Relaxed structures from a DFT study of these cases:
- a full inhibitor layer of benzaldehyde (bound by benzaldehyde + H* → C7H7O*) on amorphous Si3N4 with 4.3 NH2 and 4.3 NH per nm²
- an inhibitor layer of benzaldehyde (bound by benzaldehyde + H* → C7H7O*) on amorphous Si3N4 with 4.3 NH2 and 4.3 NH per nm²

They can include metastable forms and reference structures, such as a clean host or a free molecule. Learned potentials proposed many of the starting structures, and made any amorphous part.

A slab (H28N46Si31), relaxed in r2SCAN+rVV10 with the first 39 atoms held:
105
Lattice="10.7284 0 0 0.5929 10.8538 0 0 0 30" pbc="T T F"
H 2.188 4.547 6
H 5.754 2.33 6.18
H 10.494 4.261 6.169
H 3.997 7.335 6.398
H 6.981 8.052 6.417
H 3.483 2.948 6.589
H 6.258 10.457 6.727
H 5.228 4.859 6.786
Si 1.007 4.577 6.898
H 1.956 8.568 7.009
H 10.335 1.802 7.178
N 3.734 6.919 7.282
Si 5.192 1.868 7.478
N 3.711 2.662 7.536
N 8.811 6.255 7.483
H 2.967 10.382 7.474
N 5.474 0.144 7.553
H 8.732 0.884 7.606
H 11.187 8.916 7.608
N 0.959 6.191 7.706
Si 7.428 7.49 7.714
N 8.138 0.096 7.828
Si 4.791 5.75 7.882
Si 2.231 7.385 7.867
N 10.335 8.554 8.019
N 1.193 3.546 8.275
Si 10.277 6.88 8.401
N 3.258 10.443 8.433
Si 10.619 2.415 8.501
N 6.178 6.616 8.522
Si 6.697 0.455 8.707
N 6.376 2.136 8.839
Si 2.889 3.427 8.774
Si 9.291 9.658 8.783
Si 8.696 4.95 8.914
N 7.897 8.588 8.904
N 9.094 3.269 8.985
N 3.942 4.813 9.137
N 2.371 7.853 9.543
Si 2.26 0.795 9.617
N 0.538 1.135 9.56
Si 3.486 9.261 9.628
Si 7.497 3.029 9.837
N 9.8 5.963 9.785
N 7.273 4.739 9.89
N 3.071 2.263 10.002
N 4.979 8.625 9.999
Si 6.639 8.917 10.039
Si 6.425 6.198 10.215
N 7.101 10.531 10.344
N 9.645 10.518 10.316
Si 3.917 5.096 10.823
N 3.427 10.558 10.807
Si 10.524 0.268 10.898
Si 1.962 7.068 11.099
N 7.036 7.589 11.097
N 5.013 6.281 11.248
N 2.292 5.346 11.272
Si 10.039 5.743 11.446
N 7.789 2.459 11.457
Si 8.424 10.338 11.511
Si 3.645 2.448 11.629
N 4.623 3.792 11.604
Si 4.702 7.942 11.614
N 0.966 9.684 11.615
N 10.531 4.111 11.808
N 11.108 7.057 11.753
N 3.034 7.987 12.146
N 4.74 1.27 12.244
N 10.477 1.357 12.267
Si 9.439 2.778 12.271
Si 4.38 10.704 12.261
Si 1.454 4.26 12.395
Si 10.637 8.575 12.422
N 8.958 8.863 12.375
Si 6.451 1.776 12.538
H 5.094 4.014 12.475
N 8.721 6.017 12.502
Si 7.922 7.506 12.539
N 2.216 2.694 12.597
N 5.266 9.275 12.584
Si 2.145 9.364 12.842
N 7.384 0.391 12.9
Si 1.263 1.385 13.235
H 8.608 5.336 13.244
N 2.951 10.826 13.316
H 5.762 9.114 13.454
H 7.841 10.668 13.717
N 6.205 2.883 13.82
N 9.035 3.228 13.905
N 0.86 8.805 13.877
N 1.451 4.98 13.964
H 1.694 5.956 14.039
N 7.04 7.63 14.035
H 6.961 3.447 14.179
H 6.414 6.863 14.252
H 9.866 3.57 14.38
H 8.659 2.469 14.462
H 5.431 2.755 14.451
H 0.952 8.119 14.612
H 1.828 4.438 14.726
N 0.764 1.749 14.848
H 7.634 7.791 14.838
H 10.633 1.285 15.113
H 1.465 1.512 15.539

A slab (C28H52N46O4Si31), relaxed in r2SCAN+rVV10 with the first 39 atoms held:
161
Lattice="10.7284 0 0 0.5929 10.8538 0 0 0 30" pbc="T T F"
H 2.188 4.547 6
H 5.754 2.33 6.18
H 10.494 4.261 6.169
H 3.997 7.335 6.398
H 6.981 8.052 6.417
H 3.483 2.948 6.589
H 6.258 10.457 6.727
H 5.228 4.859 6.786
Si 1.007 4.577 6.898
H 1.956 8.568 7.009
H 10.335 1.802 7.178
N 3.734 6.919 7.282
Si 5.192 1.868 7.478
N 3.711 2.662 7.536
N 8.811 6.255 7.483
H 2.967 10.382 7.474
N 5.474 0.144 7.553
H 8.732 0.884 7.606
H 11.187 8.916 7.608
N 0.959 6.191 7.706
Si 7.428 7.49 7.714
N 8.138 0.096 7.828
Si 4.791 5.75 7.882
Si 2.231 7.385 7.867
N 10.335 8.554 8.019
N 1.193 3.546 8.275
Si 10.277 6.88 8.401
N 3.258 10.443 8.433
Si 10.619 2.415 8.501
N 6.178 6.616 8.522
Si 6.697 0.455 8.707
N 6.376 2.136 8.839
Si 2.889 3.427 8.774
Si 9.291 9.658 8.783
Si 8.696 4.95 8.914
N 7.897 8.588 8.904
N 9.094 3.269 8.985
N 3.942 4.813 9.137
N 2.371 7.853 9.543
Si 2.273 0.797 9.616
N 0.556 1.149 9.557
Si 3.484 9.259 9.626
Si 7.492 3.034 9.841
N 9.79 5.968 9.792
N 7.27 4.743 9.883
N 3.083 2.267 10.002
N 4.977 8.623 9.988
Si 6.632 8.923 10.031
Si 6.419 6.199 10.221
N 7.102 10.534 10.326
N 9.654 10.569 10.288
Si 3.918 5.084 10.827
N 3.434 10.555 10.805
Si 10.542 0.277 10.884
Si 1.962 7.057 11.099
N 6.993 7.609 11.125
N 5.001 6.278 11.235
N 2.292 5.331 11.278
N 7.772 2.485 11.474
Si 10.005 5.754 11.458
N 0.993 9.669 11.548
Si 8.435 10.364 11.471
Si 3.657 2.453 11.627
N 4.647 3.795 11.63
Si 4.73 7.939 11.611
N 11.107 7.049 11.756
N 10.498 4.13 11.86
N 4.745 1.264 12.209
N 3.04 7.974 12.161
N 10.493 1.352 12.267
Si 9.422 2.766 12.3
N 8.982 8.881 12.261
Si 4.385 10.707 12.259
Si 1.43 4.254 12.401
Si 10.641 8.591 12.362
Si 6.442 1.768 12.537
H 4.996 4.064 12.548
N 8.649 6.011 12.487
Si 7.946 7.549 12.535
N 2.231 2.711 12.598
N 5.245 9.275 12.596
Si 2.149 9.384 12.811
N 7.393 0.387 12.865
Si 1.274 1.405 13.244
H 8.68 5.476 13.349
N 2.947 10.836 13.306
H 5.898 9.194 13.368
H 7.763 10.691 13.682
H 3.171 6.451 13.751
N 0.832 8.876 13.827
N 6.176 2.756 13.939
N 9.018 3.111 13.955
N 1.381 4.919 13.993
N 7.29 7.94 14.094
H 6.974 3.307 14.236
H 0.72 5.668 14.196
H 8.701 2.264 14.422
H 9.887 3.362 14.426
O 3.565 5.833 14.391
H 7.891 8.625 14.545
H 5.844 6.543 14.611
H 4.335 2.17 14.711
H 9.712 10.404 14.701
N 0.797 1.808 14.849
H 2.991 3.95 14.822
C 2.521 4.944 14.847
O 10.392 7.174 14.814
C 5.397 2.188 14.995
H 4.176 8.296 14.984
C 6.625 7.153 15.084
C 0.603 8.243 15.08
O 5.801 0.798 15.175
H 0.185 1.139 15.303
H 1.571 2.004 15.472
H 9.772 7.052 15.547
H 1.523 7.798 15.492
O 7.602 6.286 15.692
H 5.173 0.364 15.772
C 4.734 8.637 15.849
C 9.884 10.209 15.756
H 7.619 3.424 16.105
C 5.997 8.099 16.097
C 10.733 9.165 16.124
H 0.28 4.214 16.208
C 5.545 2.874 16.332
C 2.154 5.252 16.29
H 7.135 5.661 16.264
H 8.011 0.937 16.435
H 3.208 10.003 16.482
C 8.701 0.155 16.727
H 3.962 6.32 16.692
C 4.19 9.594 16.696
C 6.761 3.403 16.769
C 0.962 4.774 16.837
H 3.522 2.434 16.89
C 3.033 5.957 17.109
C 4.472 2.844 17.219
C 6.712 8.533 17.21
H 7.702 8.134 17.401
C 10.984 8.931 17.474
H 0.915 8.118 17.76
C 4.913 10.027 17.808
C 6.889 3.895 18.064
C 6.171 9.491 18.062
C 9.562 10.783 18.074
C 0.655 5.008 18.173
H 7.841 4.299 18.391
C 2.724 6.199 18.442
C 10.404 9.741 18.446
C 4.597 3.333 18.513
H 4.502 10.784 18.466
H 10.453 4.632 18.584
H 8.517 0.564 18.828
C 5.808 3.862 18.939
H 6.742 9.828 18.919
C 1.534 5.725 18.981
H 3.42 6.758 19.057
H 3.741 3.321 19.176
H 10.613 9.559 19.494
H 5.909 4.254 19.944
H 1.289 5.912 20.02
